Relaxed surfaces of NbC (Fm-3m)

Miller indices refer to the conventional cell with roughly a = 4.5 Å. A slab's termination, or an adsorbate's site, needn't be the most stable one. Unless it was free, the lattice is the bulk crystal's, which may come from another functional.

A (100) slab with O added as an adsorbate (16 C, 16 Nb and 1 O atoms), relaxed in r2SCAN with the first 16 atoms held:
33
Lattice="6.3381 0 0 0 6.3381 0 0 0 21.5026" pbc="T T F"
C 1.585 1.585 6.114
C 4.754 1.585 6.114
C 1.585 4.754 6.114
C 4.754 4.754 6.114
Nb 0 0 6.283
Nb 3.169 0 6.283
Nb 0 3.169 6.283
Nb 3.169 3.169 6.283
C 0 0 8.323
C 3.169 0 8.323
C 0 3.169 8.323
C 3.169 3.169 8.323
Nb 1.585 1.585 8.452
Nb 4.754 1.585 8.452
Nb 1.585 4.754 8.452
Nb 4.754 4.754 8.452
Nb 0.054 0.054 10.575
Nb 3.115 0.054 10.575
Nb 0.054 3.115 10.575
Nb 3.115 3.115 10.575
C 1.585 1.585 10.687
C 4.754 1.585 10.686
C 1.585 4.754 10.686
C 4.754 4.754 10.671
Nb 4.754 1.585 12.745
Nb 1.585 4.754 12.745
Nb 4.754 4.754 12.697
C 3.182 3.182 12.876
C 6.325 3.182 12.876
C 3.182 6.325 12.876
C 6.325 6.325 12.876
Nb 1.585 1.585 13.348
O 1.585 1.585 15.057

A (100) slab with O added as an adsorbate (16 C, 16 Nb and 1 O atoms), relaxed in r2SCAN with the first 16 atoms held:
33
Lattice="6.3381 0 0 0 6.3381 0 0 0 21.5026" pbc="T T F"
C 1.585 1.585 6.114
C 4.754 1.585 6.114
C 1.585 4.754 6.114
C 4.754 4.754 6.114
Nb 0 0 6.283
Nb 3.169 0 6.283
Nb 0 3.169 6.283
Nb 3.169 3.169 6.283
C 0 0 8.323
C 3.169 0 8.323
C 0 3.169 8.323
C 3.169 3.169 8.323
Nb 1.585 1.585 8.452
Nb 4.754 1.585 8.452
Nb 1.585 4.754 8.452
Nb 4.754 4.754 8.452
Nb 3.148 3.169 10.529
Nb 0.034 0 10.569
Nb 3.148 0 10.562
Nb 0.021 3.169 10.567
C 1.582 1.588 10.696
C 4.754 1.583 10.659
C 1.582 4.75 10.696
C 4.754 4.756 10.659
Nb 4.706 1.604 12.694
Nb 4.706 4.734 12.694
C 3.199 0 12.798
Nb 1.603 1.627 12.778
Nb 1.603 4.711 12.778
C 3.129 3.169 12.899
C 6.325 3.169 12.952
C 6.227 0 13.095
O 0.841 0 14.069

A (100) slab (16 C and 16 Nb atoms), relaxed in r2SCAN with the first 16 atoms held:
32
Lattice="6.3381 0 0 0 6.3381 0 0 0 21.5026" pbc="T T F"
C 1.585 1.585 6.114
C 4.754 1.585 6.114
C 1.585 4.754 6.114
C 4.754 4.754 6.114
Nb 0 0 6.283
Nb 3.169 0 6.283
Nb 0 3.169 6.283
Nb 3.169 3.169 6.283
C 0 0 8.323
C 3.169 0 8.323
C 0 3.169 8.323
C 3.169 3.169 8.323
Nb 1.585 1.585 8.452
Nb 4.754 1.585 8.452
Nb 1.585 4.754 8.452
Nb 4.754 4.754 8.452
Nb -0.001 -0.001 10.553
Nb 3.17 -0.001 10.553
Nb -0.001 3.17 10.553
Nb 3.17 3.17 10.553
C 1.585 1.585 10.689
C 4.754 1.585 10.69
C 1.585 4.754 10.69
C 4.754 4.754 10.691
Nb 1.585 1.585 12.726
Nb 4.754 1.585 12.728
Nb 1.585 4.754 12.728
Nb 4.754 4.754 12.73
C 0 0 12.899
C 3.169 0 12.899
C 0 3.169 12.899
C 3.169 3.169 12.899

A (100) slab (16 C and 16 Nb atoms), relaxed in HSE06+D4 with the first 16 atoms held:
32
Lattice="6.3381 0 0 0 6.3381 0 0 0 21.5026" pbc="T T F"
C 1.585 1.585 6.114
C 4.754 1.585 6.114
C 1.585 4.754 6.114
C 4.754 4.754 6.114
Nb 0 0 6.283
Nb 3.169 0 6.283
Nb 0 3.169 6.283
Nb 3.169 3.169 6.283
C 0 0 8.323
C 3.169 0 8.323
C 0 3.169 8.323
C 3.169 3.169 8.323
Nb 1.585 1.585 8.452
Nb 4.754 1.585 8.452
Nb 1.585 4.754 8.452
Nb 4.754 4.754 8.452
Nb 0 0 10.526
Nb 3.169 0 10.526
Nb 0 3.169 10.526
Nb 3.169 3.169 10.526
C 1.585 1.585 10.641
C 4.754 1.585 10.641
C 1.585 4.754 10.641
C 4.754 4.754 10.641
Nb 1.585 1.585 12.659
Nb 4.754 1.585 12.659
Nb 1.585 4.754 12.659
Nb 4.754 4.754 12.659
C 0 0 12.818
C 3.169 0 12.818
C 0 3.169 12.818
C 3.169 3.169 12.818

A (100) slab with O added as an adsorbate (16 C, 16 Nb and 1 O atoms), relaxed in HSE06+D4 with the first 16 atoms held:
33
Lattice="6.3381 0 0 0 6.3381 0 0 0 21.5026" pbc="T T F"
C 1.585 1.585 6.114
C 4.754 1.585 6.114
C 1.585 4.754 6.114
C 4.754 4.754 6.114
Nb 0 0 6.283
Nb 3.169 0 6.283
Nb 0 3.169 6.283
Nb 3.169 3.169 6.283
C 0 0 8.323
C 3.169 0 8.323
C 0 3.169 8.323
C 3.169 3.169 8.323
Nb 1.585 1.585 8.452
Nb 4.754 1.585 8.452
Nb 1.585 4.754 8.452
Nb 4.754 4.754 8.452
Nb 0.063 0.063 10.54
Nb 3.106 0.063 10.54
Nb 0.063 3.106 10.54
Nb 3.106 3.106 10.54
C 1.585 1.585 10.65
C 4.754 1.585 10.64
C 1.585 4.754 10.64
C 4.754 4.754 10.634
Nb 4.754 4.754 12.631
Nb 4.754 1.585 12.672
Nb 1.585 4.754 12.672
C 3.183 3.183 12.802
C 6.324 3.183 12.802
C 3.183 6.324 12.802
C 6.324 6.324 12.802
Nb 1.585 1.585 13.256
O 1.585 1.585 14.952
